Relaxed surfaces of TiNb6S8 (P2/m)

Miller indices refer to the conventional cell with roughly a = 5.7 Å, b = 3.3 Å, c = 13.0 Å, beta = 90.3°. A slab's termination, or an adsorbate's site, needn't be the most stable one. Unless it was free, the lattice is the bulk crystal's, which may come from another functional.

A (100) slab (24 Nb, 32 S and 4 Ti atoms, net moment 0.5 μB), relaxed in RPBE:
60
Lattice="6.6599 0 0 0 13.0678 0 0 0 26.3773" pbc="T T F"
S 0.034 4.77 6.265
Nb 1.613 3.336 7.657
Nb 5.236 3.456 7.747
Nb 1.008 5.966 8.138
S 3.455 1.729 8.203
S 0.056 1.584 8.267
S 3.36 5.048 8.387
S 1.649 8.218 9.21
S 1.682 11.448 9.185
S 5.008 11.447 9.187
S 5.01 8.175 9.286
Ti 3.357 0.022 10.143
Nb 0.042 3.337 10.079
Nb 3.349 3.251 10.219
Ti 0.021 13.06 10.188
Nb 3.357 9.871 10.322
Nb 6.655 9.884 10.342
Nb 0.041 6.58 10.531
Nb 3.254 6.593 10.485
S 1.68 1.6 11.207
S 5.035 1.613 11.209
S 1.667 4.832 11.304
S 5.002 4.897 11.261
S 0.023 11.579 12.181
S 3.339 11.565 12.156
S 0.012 8.339 12.287
S 3.35 8.316 12.257
Nb 1.678 9.994 13.132
Nb 5.017 10.007 13.121
Nb 5.008 3.194 13.245
Nb 1.66 6.599 13.164
Nb 4.99 6.588 13.213
Nb 1.687 3.181 13.256
S 3.342 4.848 14.09
S 0.02 4.871 14.12
S 0.01 1.623 14.222
S 3.353 1.609 14.196
S 1.672 8.291 15.117
S 4.997 8.356 15.073
S 1.705 11.575 15.168
S 5.01 11.588 15.17
Nb 3.371 6.607 15.846
Nb 6.584 6.595 15.892
Nb 3.325 3.303 16.035
Nb 0.027 3.317 16.055
Ti 0.027 0.098 16.234
Ti 3.351 0.128 16.189
Nb 0.019 9.937 16.158
Nb 3.372 9.851 16.298
S 1.68 5.013 17.092
S 1.678 1.74 17.19
S 5.011 1.74 17.193
S 4.979 4.97 17.167
S 0.03 8.14 17.991
S 3.386 11.603 18.11
Nb 4.338 7.221 18.239
S 0.125 11.458 18.175
Nb 1.906 9.732 18.63
Nb 4.943 9.851 18.721
S 3.364 8.418 20.112

A (100) slab with H added as an adsorbate (1 H, 24 Nb, 32 S and 4 Ti atoms, net moment 0.2 μB), relaxed in RPBE with the first 41 atoms held:
61
Lattice="6.6599 0 0 0 13.0678 0 0 0 26.3773" pbc="T T F"
S 0.034 4.77 5.015
Nb 1.613 3.336 6.407
Nb 5.236 3.456 6.497
Nb 1.008 5.966 6.888
S 0.056 1.584 7.017
S 3.455 1.729 6.953
S 3.36 5.048 7.137
S 1.682 11.448 7.935
S 5.008 11.447 7.937
S 1.649 8.218 7.96
S 5.01 8.175 8.036
Nb 0.042 3.337 8.829
Ti 3.357 0.022 8.893
Ti 0.021 13.06 8.938
Nb 3.349 3.251 8.969
Nb 3.357 9.871 9.072
Nb 6.655 9.884 9.092
Nb 3.254 6.593 9.235
Nb 0.041 6.58 9.281
S 1.68 1.6 9.957
S 5.035 1.613 9.959
S 5.002 4.897 10.011
S 1.667 4.832 10.054
S 0.023 11.579 10.931
S 3.339 11.565 10.906
S 0.012 8.339 11.037
S 3.35 8.316 11.007
Nb 1.66 6.599 11.914
Nb 1.678 9.994 11.882
Nb 5.017 10.007 11.871
Nb 1.687 3.181 12.006
Nb 5.008 3.194 11.995
Nb 4.99 6.588 11.963
S 3.342 4.848 12.84
S 3.353 1.609 12.946
S 0.02 4.871 12.87
S 0.01 1.623 12.972
S 4.997 8.356 13.823
S 1.672 8.291 13.867
S 1.705 11.575 13.918
S 5.01 11.588 13.92
Nb 3.364 6.597 14.559
Nb 6.58 6.597 14.654
Nb 0.014 3.321 14.806
Nb 3.323 3.308 14.788
Nb 0.023 9.924 14.925
Ti 0.031 0.103 14.978
Ti 3.339 0.126 14.953
Nb 3.409 9.861 15.082
S 1.669 5.014 15.84
S 1.671 1.747 15.938
S 5.01 1.744 15.942
S 4.952 5.006 15.938
H 2.646 8.286 16.278
S 6.617 8.146 16.78
S 0.127 11.441 16.932
S 3.352 11.645 16.874
Nb 4.225 7.277 17.013
Nb 1.931 9.716 17.42
Nb 4.909 9.89 17.496
S 3.377 8.475 18.972

A (100) slab with H added as an adsorbate (1 H, 24 Nb, 32 S and 4 Ti atoms, net moment 0.5 μB), relaxed in RPBE with the first 41 atoms held:
61
Lattice="6.6599 0 0 0 13.0678 0 0 0 26.3773" pbc="T T F"
S 0.034 4.77 5.015
Nb 1.613 3.336 6.407
Nb 5.236 3.456 6.497
Nb 1.008 5.966 6.888
S 0.056 1.584 7.017
S 3.455 1.729 6.953
S 3.36 5.048 7.137
S 1.682 11.448 7.935
S 5.008 11.447 7.937
S 1.649 8.218 7.96
S 5.01 8.175 8.036
Nb 0.042 3.337 8.829
Ti 3.357 0.022 8.893
Ti 0.021 13.06 8.938
Nb 3.349 3.251 8.969
Nb 3.357 9.871 9.072
Nb 6.655 9.884 9.092
Nb 3.254 6.593 9.235
Nb 0.041 6.58 9.281
S 1.68 1.6 9.957
S 5.035 1.613 9.959
S 5.002 4.897 10.011
S 1.667 4.832 10.054
S 0.023 11.579 10.931
S 3.339 11.565 10.906
S 0.012 8.339 11.037
S 3.35 8.316 11.007
Nb 1.66 6.599 11.914
Nb 1.678 9.994 11.882
Nb 5.017 10.007 11.871
Nb 1.687 3.181 12.006
Nb 5.008 3.194 11.995
Nb 4.99 6.588 11.963
S 3.342 4.848 12.84
S 3.353 1.609 12.946
S 0.02 4.871 12.87
S 0.01 1.623 12.972
S 4.997 8.356 13.823
S 1.672 8.291 13.867
S 1.705 11.575 13.918
S 5.01 11.588 13.92
Nb 3.37 6.613 14.576
Nb 6.58 6.603 14.631
Nb 0.018 3.326 14.811
Nb 3.334 3.318 14.787
Nb 0.021 9.946 14.899
Ti 0.029 0.132 14.964
Ti 3.349 0.125 14.971
Nb 3.372 9.834 14.97
S 1.677 5.022 15.831
S 1.68 1.753 15.942
S 5.008 1.752 15.949
S 4.965 5.021 15.94
S 0.068 8.103 16.67
S 0.123 11.565 16.834
S 3.388 11.463 16.887
Nb 4.289 7.392 17.001
Nb 1.718 9.777 17.551
Nb 5.119 9.857 17.598
H 0.094 9.69 18.793
S 3.336 8.492 18.941
